Relaxed structures from a DFT study of SiH3(NiPr2) adsorbed on bare α-Al2O3(0001)

They can include metastable forms and reference structures, such as a clean host or a free molecule. Learned potentials proposed many of the starting structures, and made any amorphous part.

A slab (Al56C6H17NO84Si), relaxed in r2SCAN+rVV10 with the first 35 atoms held:
165
Lattice="12.5758 0 0 -6.2879 10.891 0 0 0 28" pbc="T T F"
Al 0.001 0 5
Al 8.085 1.556 5
Al 3.594 3.112 5
Al -0.897 4.668 5
Al 7.187 6.224 5
Al 2.696 7.78 5
Al -1.796 9.335 5
O 11.002 0.59 5.137
O 1.299 1.069 5.137
O 3.871 1.453 5.137
O 6.511 2.146 5.137
O 9.383 2.625 5.137
O -0.621 3.009 5.137
O 2.019 3.702 5.137
O 4.892 4.181 5.137
O 7.464 4.565 5.137
O -2.472 5.258 5.137
O 0.401 5.737 5.137
O 2.972 6.121 5.137
O 5.612 6.814 5.137
O -4.091 7.293 5.137
O -1.519 7.677 5.137
O 1.121 8.369 5.137
O 3.994 8.848 5.137
O 6.565 9.233 5.137
O -3.37 9.925 5.137
O -0.498 10.404 5.137
O 2.074 10.789 5.137
Al 5.391 1.038 6.002
Al 0.899 2.594 6.002
Al 8.984 4.149 6.002
Al 4.492 5.705 6.002
Al 0.001 7.261 6.002
Al -4.49 8.817 6.002
Al 3.594 10.373 6.002
Al 2.695 0.521 6.284
Al 10.782 2.075 6.284
Al 6.288 3.631 6.284
Al 1.796 5.184 6.285
Al -2.694 6.742 6.284
Al 5.391 8.299 6.283
Al 0.899 9.854 6.283
O 4.277 0.061 7.285
O 6.791 0.561 7.283
O 9.592 0.934 7.282
O -0.216 1.617 7.278
O 2.303 2.116 7.278
O 5.101 2.491 7.284
O 7.867 3.174 7.283
O 10.378 3.675 7.276
O 0.612 4.048 7.279
O 3.383 4.735 7.277
O 5.895 5.23 7.283
O 8.694 5.603 7.283
O -1.113 6.284 7.285
O 1.403 6.786 7.284
O 4.205 7.16 7.285
O 6.972 7.84 7.284
O -3.087 8.339 7.285
O -0.287 8.713 7.284
O 2.481 9.397 7.284
O 4.997 9.896 7.283
O -4.776 10.262 7.277
Al 0.009 0.003 8.173
Al 8.084 1.557 8.178
Al 3.587 3.117 8.175
Al -0.899 4.66 8.176
Al 7.187 6.224 8.18
Al 2.696 7.779 8.18
Al -1.796 9.335 8.181
Al 5.385 1.04 8.579
Al 0.899 2.592 8.613
Al 8.984 4.151 8.579
Al 4.492 5.705 8.579
Al 0.001 7.256 8.58
Al -4.49 8.817 8.58
Al 3.598 10.375 8.578
O -0.629 3.229 9.45
O 8.378 0.103 9.481
O 11.175 0.476 9.476
O 1.119 0.953 9.452
O 3.881 1.659 9.485
O 6.679 2.029 9.482
O 9.199 2.539 9.483
O 2.21 3.596 9.456
O 4.708 4.096 9.484
O 7.478 4.771 9.483
O -2.308 5.141 9.489
O 0.216 5.644 9.483
O 2.988 6.327 9.486
O 5.782 6.699 9.486
O 8.3 7.203 9.485
O -1.502 7.88 9.486
O 1.291 8.252 9.484
O 3.81 8.763 9.486
O 6.584 9.434 9.487
O -3.203 9.808 9.49
O -0.684 10.316 9.484
Al 2.677 0.541 10.485
Al 10.809 2.082 10.468
Al 6.28 3.63 10.478
Al 1.786 5.159 10.475
Al -2.688 6.735 10.482
Al 5.394 8.308 10.482
Al 0.9 9.854 10.479
Al 0.012 0.032 10.751
Al 8.093 1.559 10.758
Al 3.563 3.107 10.758
Al -0.878 4.643 10.762
Al 7.187 6.224 10.763
Al 2.693 7.772 10.762
Al -1.801 9.341 10.763
O 6.971 0.449 11.622
O 9.617 1.145 11.613
O -0.364 1.562 11.581
O 2.435 2.018 11.621
O 5.099 2.699 11.619
O 7.681 3.078 11.623
O -2.012 3.554 11.641
O 0.631 4.21 11.607
O 3.19 4.638 11.628
O 6.07 5.113 11.626
O 8.707 5.811 11.627
O -1.292 6.175 11.627
O 1.573 6.66 11.624
O 4.216 7.371 11.627
O 6.785 7.748 11.627
O -2.911 8.224 11.627
O -0.278 8.922 11.624
O 2.295 9.3 11.624
O 5.183 9.801 11.627
O -4.77 10.483 11.641
O -2.203 10.866 11.624
Al 5.393 1.04 11.705
Al 8.983 4.15 11.703
Al 4.494 5.708 11.703
Al -0.003 7.259 11.712
Al -4.489 8.818 11.701
Al 3.597 10.372 11.706
Al 0.893 2.596 12.154
H 10.958 1.937 13.547
H 1.693 4.988 13.513
H 0.452 0.5 13.697
H 3.575 3.208 13.863
H 3.094 0.819 14.111
N 0.993 2.458 14.183
H -0.501 3.929 14.298
H 10.787 0.424 14.428
C 11.262 1.41 14.448
C 0.19 1.182 14.511
Si 2.756 2.191 14.534
C 1.38 4.915 14.551
C 0.445 3.739 14.815
H 0.848 5.834 14.808
H 2.261 4.868 15.198
H 10.875 1.925 15.327
H 1.625 0.178 15.832
C 0.578 0.481 15.812
H 6.271 10.459 15.88
H 2.953 2.312 16.002
C 0.186 3.66 16.317
H -0.584 2.946 16.594
H -0.148 4.646 16.648
H 0.375 1.076 16.701
H 1.099 3.422 16.864

A slab (Al56C6H17NO84Si), relaxed in r2SCAN+rVV10 with the first 35 atoms held:
165
Lattice="12.5758 0 0 -6.2879 10.891 0 0 0 28" pbc="T T F"
Al 0.001 0 5
Al 8.085 1.556 5
Al 3.594 3.112 5
Al -0.897 4.668 5
Al 7.187 6.224 5
Al 2.696 7.78 5
Al -1.796 9.335 5
O 11.002 0.59 5.137
O 1.299 1.069 5.137
O 3.871 1.453 5.137
O 6.511 2.146 5.137
O 9.383 2.625 5.137
O -0.621 3.009 5.137
O 2.019 3.702 5.137
O 4.892 4.181 5.137
O 7.464 4.565 5.137
O -2.472 5.258 5.137
O 0.401 5.737 5.137
O 2.972 6.121 5.137
O 5.612 6.814 5.137
O -4.091 7.293 5.137
O -1.519 7.677 5.137
O 1.121 8.369 5.137
O 3.994 8.848 5.137
O 6.565 9.233 5.137
O -3.37 9.925 5.137
O -0.498 10.404 5.137
O 2.074 10.789 5.137
Al 5.391 1.038 6.002
Al 0.899 2.594 6.002
Al 8.984 4.149 6.002
Al 4.492 5.705 6.002
Al 0.001 7.261 6.002
Al -4.49 8.817 6.002
Al 3.594 10.373 6.002
Al 2.695 0.521 6.284
Al 10.782 2.075 6.284
Al 6.288 3.631 6.284
Al 1.796 5.185 6.284
Al -2.694 6.742 6.283
Al 5.391 8.299 6.284
Al 0.899 9.854 6.283
O 4.277 0.061 7.285
O 6.791 0.561 7.282
O 9.593 0.933 7.282
O -0.216 1.617 7.278
O 2.303 2.116 7.279
O 5.101 2.49 7.284
O 7.867 3.173 7.283
O 10.378 3.674 7.275
O 0.613 4.048 7.277
O 3.382 4.735 7.277
O 5.895 5.229 7.282
O 8.694 5.603 7.282
O -1.113 6.284 7.283
O 1.403 6.786 7.284
O 4.205 7.16 7.284
O 6.972 7.839 7.283
O -3.087 8.338 7.284
O -0.287 8.713 7.284
O 2.481 9.397 7.284
O 4.998 9.895 7.283
O -4.777 10.262 7.277
Al 0.009 0.004 8.174
Al 8.084 1.556 8.177
Al 3.587 3.118 8.175
Al -0.898 4.66 8.172
Al 7.186 6.223 8.179
Al 2.697 7.78 8.18
Al -1.796 9.334 8.179
Al 5.384 1.04 8.578
Al 0.9 2.593 8.614
Al 8.984 4.149 8.578
Al 4.491 5.705 8.579
Al 0.002 7.255 8.579
Al -4.491 8.817 8.577
Al 3.599 10.375 8.578
O -0.627 3.229 9.447
O 8.379 0.102 9.481
O 11.176 0.476 9.477
O 1.118 0.954 9.453
O 3.879 1.659 9.484
O 6.678 2.028 9.482
O 9.198 2.535 9.48
O 2.209 3.597 9.457
O 4.707 4.095 9.483
O 7.478 4.77 9.482
O -2.305 5.143 9.481
O 0.218 5.644 9.482
O 2.988 6.326 9.487
O 5.782 6.698 9.484
O 8.3 7.204 9.485
O -1.501 7.88 9.482
O 1.291 8.252 9.485
O 3.81 8.761 9.485
O 6.585 9.434 9.488
O -3.204 9.807 9.489
O -0.684 10.316 9.483
Al 2.675 0.542 10.484
Al 10.809 2.081 10.469
Al 6.279 3.629 10.476
Al 1.787 5.159 10.482
Al -2.688 6.733 10.478
Al 5.394 8.307 10.481
Al 0.901 9.854 10.478
Al 0.011 0.033 10.754
Al 8.095 1.557 10.758
Al 3.56 3.107 10.757
Al -0.877 4.642 10.751
Al 7.187 6.222 10.762
Al 2.694 7.772 10.763
Al -1.8 9.34 10.76
O 6.973 0.447 11.621
O 9.617 1.144 11.619
O -0.366 1.562 11.588
O 2.429 2.02 11.623
O 5.098 2.696 11.614
O 7.68 3.077 11.622
O -2.017 3.555 11.622
O 0.63 4.215 11.614
O 3.191 4.638 11.629
O 6.069 5.112 11.625
O 8.708 5.81 11.624
O -1.291 6.174 11.621
O 1.574 6.661 11.631
O 4.217 7.371 11.627
O 6.784 7.746 11.625
O -2.909 8.222 11.623
O -0.278 8.923 11.621
O 2.296 9.3 11.624
O 5.182 9.799 11.626
O -4.769 10.481 11.639
O -2.204 10.867 11.619
Al 5.394 1.038 11.697
Al 8.982 4.148 11.705
Al 4.494 5.708 11.703
Al -0.003 7.26 11.711
Al -4.488 8.815 11.684
Al 3.597 10.371 11.716
Al 0.884 2.601 12.165
H 11.05 1.534 13.613
H -0.76 4.633 13.615
H 0.758 0.402 13.784
H 3.636 3.234 13.751
H 1.71 5.07 13.846
H 3.212 0.834 14.041
N 1.05 2.431 14.171
Si 2.85 2.207 14.439
H 11.148 0.015 14.509
C 11.449 1.068 14.51
C 0.396 1.083 14.56
H -1.589 3.416 14.579
C -0.804 4.162 14.596
C 1.551 4.793 14.891
C 0.567 3.627 14.996
H -1.085 4.928 15.323
H 11.011 1.522 15.401
H 2.515 4.593 15.36
H 1.119 5.651 15.407
C 0.84 0.548 15.921
H 3.059 2.359 15.903
H 1.903 0.319 15.976
H 0.535 3.281 16.035
H -5.988 10.51 16.105
H 0.592 1.236 16.732

A slab (Al56C6H17NO84Si), relaxed in r2SCAN+rVV10 with the first 35 atoms held:
165
Lattice="12.5758 0 0 -6.2879 10.891 0 0 0 28" pbc="T T F"
Al 0.001 0 5
Al 8.085 1.556 5
Al 3.594 3.112 5
Al -0.897 4.668 5
Al 7.187 6.224 5
Al 2.696 7.78 5
Al -1.796 9.335 5
O 11.002 0.59 5.137
O 1.299 1.069 5.137
O 3.871 1.453 5.137
O 6.511 2.146 5.137
O 9.383 2.625 5.137
O -0.621 3.009 5.137
O 2.019 3.702 5.137
O 4.892 4.181 5.137
O 7.464 4.565 5.137
O -2.472 5.258 5.137
O 0.401 5.737 5.137
O 2.972 6.121 5.137
O 5.612 6.814 5.137
O -4.091 7.293 5.137
O -1.519 7.677 5.137
O 1.121 8.369 5.137
O 3.994 8.848 5.137
O 6.565 9.233 5.137
O -3.37 9.925 5.137
O -0.498 10.404 5.137
O 2.074 10.789 5.137
Al 5.391 1.038 6.002
Al 0.899 2.594 6.002
Al 8.984 4.149 6.002
Al 4.492 5.705 6.002
Al 0.001 7.261 6.002
Al -4.49 8.817 6.002
Al 3.594 10.373 6.002
Al 2.697 0.52 6.281
Al 10.78 2.075 6.286
Al 6.29 3.631 6.284
Al 1.797 5.188 6.284
Al -2.693 6.74 6.281
Al 5.388 8.298 6.282
Al 0.9 9.856 6.285
O 4.275 0.063 7.284
O 6.795 0.56 7.28
O 9.592 0.935 7.289
O -0.213 1.618 7.286
O 2.299 2.12 7.278
O 5.101 2.484 7.28
O 7.873 3.178 7.278
O 10.383 3.675 7.277
O 0.617 4.048 7.289
O 3.371 4.735 7.278
O 5.893 5.231 7.277
O 8.696 5.604 7.281
O -1.111 6.282 7.285
O 1.401 6.787 7.282
O 4.204 7.162 7.283
O 6.973 7.842 7.278
O -3.086 8.334 7.273
O -0.283 8.707 7.275
O 2.48 9.4 7.288
O 4.996 9.896 7.282
O -4.779 10.267 7.278
Al 0.001 -0.001 8.169
Al 8.08 1.564 8.184
Al 3.593 3.118 8.151
Al -0.898 4.664 8.178
Al 7.183 6.221 8.174
Al 2.694 7.78 8.181
Al -1.785 9.327 8.16
Al 5.395 1.036 8.604
Al 0.896 2.603 8.612
Al 8.987 4.152 8.578
Al 4.489 5.717 8.597
Al 0.009 7.256 8.584
Al -4.497 8.798 8.564
Al 3.59 10.38 8.585
O 4.71 4.081 9.434
O -3.195 9.783 9.438
O 8.371 0.109 9.499
O 11.185 0.484 9.476
O 1.145 0.98 9.479
O 3.838 1.668 9.476
O 6.699 2.041 9.455
O 9.2 2.546 9.49
O -0.625 3.233 9.458
O 2.202 3.567 9.515
O 7.478 4.776 9.475
O -2.304 5.146 9.486
O 0.227 5.646 9.491
O 2.974 6.339 9.472
O 5.796 6.715 9.468
O 8.302 7.202 9.478
O -1.498 7.875 9.481
O 1.288 8.258 9.497
O 3.811 8.768 9.487
O 6.593 9.446 9.483
O -0.68 10.292 9.454
Al 2.722 0.451 10.35
Al 6.288 3.636 10.447
Al 10.791 2.089 10.473
Al 1.808 5.178 10.493
Al -2.691 6.742 10.478
Al 5.393 8.305 10.476
Al 0.885 9.876 10.497
Al 3.621 3.15 10.71
Al -1.775 9.338 10.741
Al 0.016 0.036 10.754
Al 8.055 1.56 10.778
Al -0.874 4.659 10.758
Al 7.179 6.232 10.755
Al 2.699 7.782 10.762
O 5.127 2.693 11.536
O -2.205 10.886 11.527
O 6.902 0.476 11.643
O 9.601 1.151 11.623
O -0.369 1.56 11.587
O 7.678 3.096 11.627
O -2.001 3.564 11.638
O 0.64 4.235 11.622
O 3.231 4.657 11.594
O 6.053 5.125 11.607
O 8.703 5.816 11.621
O -1.291 6.189 11.622
O 4.223 7.374 11.622
O 6.793 7.762 11.631
O -2.912 8.244 11.61
O -0.279 8.926 11.638
O 2.295 9.315 11.63
O 5.188 9.806 11.621
O -4.732 10.518 11.598
Al 8.992 4.154 11.703
O 1.589 6.67 11.65
Al 0.007 7.263 11.724
Al -4.487 8.842 11.719
Al 3.602 10.382 11.726
O 2.547 2.1 11.929
Al 4.503 5.731 11.936
Al 5.332 1.062 12.017
Al 0.807 2.636 12.188
H 4.454 1.438 13.532
Si 2.9 1.889 13.605
H 5.036 3.558 13.576
H 1.16 2.327 13.777
H 3.57 5.722 13.772
H 5.39 5.876 14.02
H 2.491 0.595 14.178
H 1.578 5.323 14.307
C 4.446 5.438 14.379
C 4.571 3.909 14.5
N 3.264 3.245 14.598
H 0.387 4.128 14.791
C 1.249 4.698 15.138
H 4.253 5.938 15.33
H 6.477 4.048 15.524
C 5.512 3.552 15.649
C 2.37 3.78 15.649
H 5.681 2.474 15.673
H 0.905 5.346 15.949
H 1.142 2.019 15.987
H 3.015 4.392 16.287
C 1.807 2.68 16.544
H 5.101 3.856 16.615
H 2.611 2.078 16.972
H 1.228 3.119 17.36

A slab (Al56C6H17NO84Si), relaxed in r2SCAN+rVV10 with the first 35 atoms held:
165
Lattice="12.5758 0 0 -6.2879 10.891 0 0 0 28" pbc="T T F"
Al 0.001 0 5
Al 8.085 1.556 5
Al 3.594 3.112 5
Al -0.897 4.668 5
Al 7.187 6.224 5
Al 2.696 7.78 5
Al -1.796 9.335 5
O 11.002 0.59 5.137
O 1.299 1.069 5.137
O 3.871 1.453 5.137
O 6.511 2.146 5.137
O 9.383 2.625 5.137
O -0.621 3.009 5.137
O 2.019 3.702 5.137
O 4.892 4.181 5.137
O 7.464 4.565 5.137
O -2.472 5.258 5.137
O 0.401 5.737 5.137
O 2.972 6.121 5.137
O 5.612 6.814 5.137
O -4.091 7.293 5.137
O -1.519 7.677 5.137
O 1.121 8.369 5.137
O 3.994 8.848 5.137
O 6.565 9.233 5.137
O -3.37 9.925 5.137
O -0.498 10.404 5.137
O 2.074 10.789 5.137
Al 5.391 1.038 6.002
Al 0.899 2.594 6.002
Al 8.984 4.149 6.002
Al 4.492 5.705 6.002
Al 0.001 7.261 6.002
Al -4.49 8.817 6.002
Al 3.594 10.373 6.002
Al 2.695 0.521 6.284
Al 10.782 2.075 6.284
Al 6.288 3.631 6.284
Al 1.796 5.185 6.284
Al -2.694 6.742 6.284
Al 5.391 8.299 6.284
Al 0.899 9.854 6.284
O 4.277 0.061 7.284
O 6.792 0.561 7.284
O 9.592 0.934 7.283
O -0.216 1.617 7.277
O 2.303 2.115 7.277
O 5.101 2.491 7.283
O 7.867 3.173 7.284
O 10.378 3.674 7.276
O 0.612 4.048 7.277
O 3.383 4.735 7.276
O 5.896 5.23 7.282
O 8.694 5.603 7.282
O -1.113 6.284 7.283
O 1.404 6.786 7.284
O 4.205 7.16 7.284
O 6.971 7.839 7.283
O -3.087 8.339 7.284
O -0.287 8.713 7.285
O 2.48 9.398 7.284
O 4.997 9.896 7.282
O -4.776 10.262 7.276
Al 0.009 0.004 8.171
Al 8.084 1.557 8.18
Al 3.586 3.117 8.172
Al -0.898 4.66 8.174
Al 7.188 6.224 8.179
Al 2.697 7.781 8.181
Al -1.796 9.334 8.181
Al 5.385 1.04 8.578
Al 0.898 2.593 8.613
Al 8.985 4.149 8.577
Al 4.491 5.705 8.575
Al 0.001 7.256 8.58
Al -4.49 8.818 8.579
Al 3.599 10.377 8.579
O -0.628 3.228 9.449
O 8.38 0.103 9.484
O 11.176 0.479 9.478
O 1.116 0.955 9.451
O 3.881 1.658 9.483
O 6.678 2.028 9.483
O 9.198 2.537 9.486
O 2.21 3.597 9.451
O 4.709 4.097 9.483
O 7.48 4.77 9.483
O -2.307 5.143 9.483
O 0.218 5.644 9.482
O 2.989 6.325 9.488
O 5.779 6.697 9.486
O 8.299 7.204 9.483
O -1.502 7.882 9.483
O 1.291 8.251 9.486
O 3.808 8.763 9.483
O 6.583 9.435 9.483
O -3.202 9.809 9.488
O -0.685 10.318 9.486
Al 2.676 0.541 10.486
Al 10.811 2.082 10.478
Al 6.281 3.629 10.478
Al 1.785 5.156 10.479
Al -2.687 6.736 10.479
Al 5.393 8.31 10.479
Al 0.9 9.854 10.48
Al 0.013 0.033 10.748
Al 8.095 1.558 10.762
Al 3.56 3.105 10.751
Al -0.875 4.644 10.756
Al 7.188 6.225 10.763
Al 2.691 7.772 10.764
Al -1.801 9.341 10.763
O 6.972 0.448 11.622
O 9.618 1.145 11.626
O -0.365 1.558 11.601
O 2.436 2.015 11.616
O 5.096 2.698 11.617
O 7.68 3.077 11.623
O -2.014 3.559 11.624
O 0.631 4.206 11.607
O 3.19 4.636 11.619
O 6.071 5.112 11.623
O 8.708 5.812 11.625
O -1.292 6.176 11.621
O 1.574 6.658 11.633
O 4.216 7.373 11.624
O 6.784 7.749 11.624
O -2.912 8.223 11.625
O -0.278 8.921 11.623
O 2.294 9.3 11.624
O 5.18 9.801 11.619
O -4.769 10.482 11.632
O -2.204 10.866 11.63
Al 5.393 1.039 11.701
Al 8.981 4.15 11.69
Al 4.494 5.708 11.666
Al -0.002 7.259 11.718
Al -4.49 8.818 11.698
Al 3.595 10.372 11.711
Al 0.902 2.59 12.162
H -0.161 0.294 13.518
H 3.518 2.821 13.562
H 1.693 4.556 13.678
H 10.786 2.268 14.004
N 0.859 2.71 14.2
H -1.011 4.58 14.154
H 2.163 1.068 14.265
H 3.927 4.302 14.402
C 0.188 0.303 14.546
C 3.303 3.408 14.451
C 1.849 3.859 14.507
Si -0.836 3.195 14.63
C 1.257 1.36 14.804
H -5.672 10.214 14.764
H 11.909 0.437 15.215
H 3.609 2.853 15.337
C 1.573 4.623 15.801
H 0.589 5.092 15.813
H 2.306 5.429 15.868
H -0.995 3.149 16.105
C 1.542 1.386 16.303
H 1.776 0.365 16.614
H 2.383 2.012 16.584
H 1.672 4.007 16.693
H 0.665 1.706 16.867

A slab (Al56C6H17NO84Si), relaxed in r2SCAN+rVV10 with the first 35 atoms held:
165
Lattice="12.5758 0 0 -6.2879 10.891 0 0 0 28" pbc="T T F"
Al 0.001 0 5
Al 8.085 1.556 5
Al 3.594 3.112 5
Al -0.897 4.668 5
Al 7.187 6.224 5
Al 2.696 7.78 5
Al -1.796 9.335 5
O 11.002 0.59 5.137
O 1.299 1.069 5.137
O 3.871 1.453 5.137
O 6.511 2.146 5.137
O 9.383 2.625 5.137
O -0.621 3.009 5.137
O 2.019 3.702 5.137
O 4.892 4.181 5.137
O 7.464 4.565 5.137
O -2.472 5.258 5.137
O 0.401 5.737 5.137
O 2.972 6.121 5.137
O 5.612 6.814 5.137
O -4.091 7.293 5.137
O -1.519 7.677 5.137
O 1.121 8.369 5.137
O 3.994 8.848 5.137
O 6.565 9.233 5.137
O -3.37 9.925 5.137
O -0.498 10.404 5.137
O 2.074 10.789 5.137
Al 5.391 1.038 6.002
Al 0.899 2.594 6.002
Al 8.984 4.149 6.002
Al 4.492 5.705 6.002
Al 0.001 7.261 6.002
Al -4.49 8.817 6.002
Al 3.594 10.373 6.002
Al 2.696 0.521 6.283
Al 10.781 2.075 6.285
Al 6.288 3.63 6.284
Al 1.797 5.185 6.284
Al -2.693 6.741 6.283
Al 5.39 8.299 6.284
Al 0.899 9.855 6.284
O 4.276 0.06 7.281
O 6.793 0.56 7.281
O 9.593 0.934 7.285
O -0.218 1.618 7.28
O 2.298 2.117 7.275
O 5.103 2.491 7.28
O 7.871 3.176 7.281
O 10.381 3.675 7.278
O 0.611 4.048 7.28
O 3.381 4.733 7.278
O 5.895 5.229 7.282
O 8.694 5.605 7.285
O -1.113 6.284 7.283
O 1.404 6.784 7.285
O 4.205 7.159 7.284
O 6.972 7.84 7.284
O -3.087 8.338 7.282
O -0.285 8.709 7.279
O 2.481 9.397 7.285
O 4.998 9.896 7.285
O -4.779 10.264 7.278
Al 0.006 0.005 8.175
Al 8.082 1.56 8.178
Al 3.589 3.111 8.17
Al -0.899 4.662 8.177
Al 7.185 6.222 8.18
Al 2.697 7.779 8.18
Al -1.79 9.335 8.172
Al 5.389 1.038 8.594
Al 0.898 2.596 8.603
Al 8.985 4.149 8.581
Al 4.491 5.703 8.579
Al 0.003 7.256 8.579
Al -4.49 8.816 8.57
Al 3.594 10.376 8.58
O 8.375 0.103 9.487
O 11.175 0.476 9.484
O 1.114 0.962 9.459
O 3.871 1.666 9.46
O 6.691 2.035 9.469
O 9.2 2.538 9.486
O -0.623 3.225 9.462
O 2.203 3.595 9.463
O 4.709 4.092 9.48
O 7.478 4.772 9.482
O -2.304 5.144 9.484
O 0.217 5.645 9.484
O 2.988 6.326 9.486
O 5.782 6.697 9.481
O 8.3 7.209 9.491
O -1.5 7.878 9.483
O 1.289 8.253 9.487
O 3.808 8.762 9.485
O 6.589 9.432 9.491
O -3.204 9.805 9.479
O -0.681 10.299 9.465
Al 2.694 0.536 10.457
Al 10.794 2.082 10.48
Al 6.282 3.62 10.473
Al 1.795 5.168 10.48
Al -2.687 6.736 10.481
Al 5.389 8.3 10.481
Al 0.891 9.863 10.479
Al 3.582 3.103 10.747
Al -1.791 9.343 10.747
Al 0.011 0.022 10.758
Al 8.079 1.557 10.76
Al -0.885 4.652 10.761
Al 7.183 6.216 10.764
Al 2.691 7.778 10.763
O 6.95 0.456 11.626
O 9.606 1.145 11.625
O -0.378 1.545 11.612
O 2.463 2.002 11.619
O 5.107 2.688 11.608
O 7.679 3.079 11.629
O -2.013 3.558 11.633
O 0.63 4.231 11.615
O 3.193 4.625 11.63
O 6.064 5.108 11.625
O 8.706 5.809 11.625
O -1.294 6.182 11.624
O 1.577 6.664 11.626
O 4.213 7.367 11.626
O 6.78 7.741 11.623
O -2.906 8.231 11.622
Al -4.492 8.81 11.639
O -0.28 8.926 11.636
O 2.291 9.307 11.625
O 5.179 9.793 11.624
O -4.757 10.481 11.625
O -2.191 10.873 11.588
Al 8.984 4.147 11.721
Al 4.488 5.704 11.713
Al 0.001 7.26 11.71
Al 3.596 10.374 11.712
Al 5.383 1.042 11.897
Al 0.907 2.598 12.001
H 2.971 0.058 13.648
H 4.606 1.835 13.833
H 1.003 2.579 13.838
H 5.466 0.202 13.886
H 0.425 0.256 14.006
C 4.768 0.897 14.384
H -2.033 9.079 14.541
C 3.436 0.182 14.631
Si 0.986 1.363 14.796
C -2.63 9.686 15.226
H 5.29 1.176 15.303
N 2.513 1 15.438
H -3.586 9.183 15.382
H 0.073 1.879 15.839
H 3.663 3.374 16.067
H -2.109 9.734 16.186
C 2.97 1.442 16.768
H 2.034 3.396 16.751
H 3.986 1.056 16.886
C 3.033 2.964 16.857
H 3.43 3.283 17.823
H -4.186 10.647 17.816
C 2.131 0.844 17.894
H 1.105 1.216 17.86
H 2.549 1.112 18.867

A slab (Al56C6H17NO84Si), relaxed in r2SCAN+rVV10 with the first 35 atoms held:
165
Lattice="12.5758 0 0 -6.2879 10.891 0 0 0 28" pbc="T T F"
Al 0.001 0 5
Al 8.085 1.556 5
Al 3.594 3.112 5
Al -0.897 4.668 5
Al 7.187 6.224 5
Al 2.696 7.78 5
Al -1.796 9.335 5
O 11.002 0.59 5.137
O 1.299 1.069 5.137
O 3.871 1.453 5.137
O 6.511 2.146 5.137
O 9.383 2.625 5.137
O -0.621 3.009 5.137
O 2.019 3.702 5.137
O 4.892 4.181 5.137
O 7.464 4.565 5.137
O -2.472 5.258 5.137
O 0.401 5.737 5.137
O 2.972 6.121 5.137
O 5.612 6.814 5.137
O -4.091 7.293 5.137
O -1.519 7.677 5.137
O 1.121 8.369 5.137
O 3.994 8.848 5.137
O 6.565 9.233 5.137
O -3.37 9.925 5.137
O -0.498 10.404 5.137
O 2.074 10.789 5.137
Al 5.391 1.038 6.002
Al 0.899 2.594 6.002
Al 8.984 4.149 6.002
Al 4.492 5.705 6.002
Al 0.001 7.261 6.002
Al -4.49 8.817 6.002
Al 3.594 10.373 6.002
Al 2.696 0.518 6.282
Al 10.778 2.074 6.283
Al 6.291 3.631 6.285
Al 1.799 5.189 6.28
Al -2.697 6.742 6.283
Al 5.389 8.299 6.286
Al 0.9 9.852 6.284
O 4.276 0.062 7.285
O 6.792 0.555 7.285
O 9.592 0.93 7.28
O -0.21 1.621 7.278
O 2.306 2.118 7.283
O 5.104 2.487 7.283
O 7.876 3.169 7.291
O 10.386 3.668 7.287
O 0.615 4.051 7.275
O 3.378 4.726 7.281
O 5.89 5.226 7.276
O 8.697 5.601 7.277
O -1.111 6.293 7.274
O 1.403 6.786 7.28
O 4.202 7.151 7.272
O 6.97 7.84 7.283
O -3.092 8.341 7.283
O -0.292 8.716 7.283
O 2.473 9.403 7.286
O 4.994 9.899 7.283
O -4.779 10.273 7.28
Al -0.001 0.003 8.171
Al 8.088 1.545 8.17
Al 3.601 3.115 8.18
Al -0.897 4.684 8.162
Al 7.185 6.215 8.174
Al 2.699 7.781 8.171
Al -1.801 9.335 8.181
Al 5.39 1.033 8.579
Al 0.916 2.598 8.562
Al 8.983 4.147 8.613
Al 4.49 5.706 8.576
Al -0.001 7.27 8.58
Al -4.501 8.814 8.581
Al 3.589 10.363 8.622
O -0.589 3.235 9.447
O 3.802 8.723 9.439
O 8.389 0.127 9.521
O 11.159 0.511 9.471
O 1.099 0.992 9.485
O 3.885 1.655 9.49
O 6.684 2.028 9.471
O 9.218 2.478 9.489
O 2.191 3.586 9.48
O 4.706 4.086 9.479
O 7.463 4.779 9.452
O -2.285 5.152 9.454
O 0.214 5.654 9.476
O 2.985 6.316 9.481
O 5.774 6.697 9.481
O 8.295 7.196 9.48
O -1.513 7.885 9.484
O 1.283 8.258 9.479
O 6.565 9.448 9.468
O -3.212 9.81 9.48
O -0.686 10.319 9.493
Al 10.829 2.134 10.358
Al 2.669 0.513 10.477
Al 6.312 3.632 10.462
Al 1.79 5.189 10.474
Al -2.713 6.725 10.479
Al 5.367 8.311 10.466
Al 0.92 9.858 10.505
Al -0.928 4.677 10.745
Al 2.694 7.799 10.745
Al 8.076 1.548 10.752
Al 3.594 3.112 10.764
Al 7.197 6.208 10.755
Al -1.808 9.327 10.762
Al 6.225 10.886 10.759
O 6.947 0.461 11.631
O -0.459 1.543 11.598
O 2.462 2.002 11.622
O 5.122 2.697 11.627
O 7.726 3.093 11.561
O 10.509 3.535 11.557
O 0.596 4.245 11.61
O 3.186 4.633 11.623
O 6.062 5.106 11.61
O 8.711 5.771 11.622
O -1.302 6.2 11.614
O 1.577 6.67 11.613
O 4.204 7.375 11.628
O 6.776 7.74 11.616
O -2.938 8.222 11.623
O -0.286 8.928 11.632
O 2.305 9.315 11.592
O 5.101 9.791 11.56
O -4.812 10.485 11.619
O -2.229 10.848 11.627
Al 5.36 1.026 11.694
Al 0.88 2.582 11.697
Al 4.485 5.712 11.689
Al 0.006 7.269 11.711
Al -4.513 8.825 11.739
O 9.476 1.109 12.032
Al 8.985 4.148 12.118
Al 3.61 10.141 12.347
Si 9.414 1.695 13.615
H 6.901 3.145 13.655
H -1.714 5.458 13.682
H 7.415 5.673 13.669
H -0.851 3.941 13.917
H 3.682 10.167 13.934
N 8.943 3.459 13.991
H 10.771 1.613 14.148
H 8.347 0.961 14.303
C -1.467 4.69 14.415
C 7.48 3.615 14.451
H 5.983 5.137 14.532
C 7.073 5.088 14.521
C 9.873 4.072 15.035
H -0.868 5.149 15.205
H 7.421 5.563 15.44
H 9.282 4.886 15.455
H 7.369 1.905 15.834
C 7.122 2.964 15.783
H 6.042 3.057 15.91
H -1.361 2.633 15.987
C 10.278 3.148 16.195
H 9.529 2.397 16.44
H 7.589 3.479 16.624
H -2.144 3.759 17.087
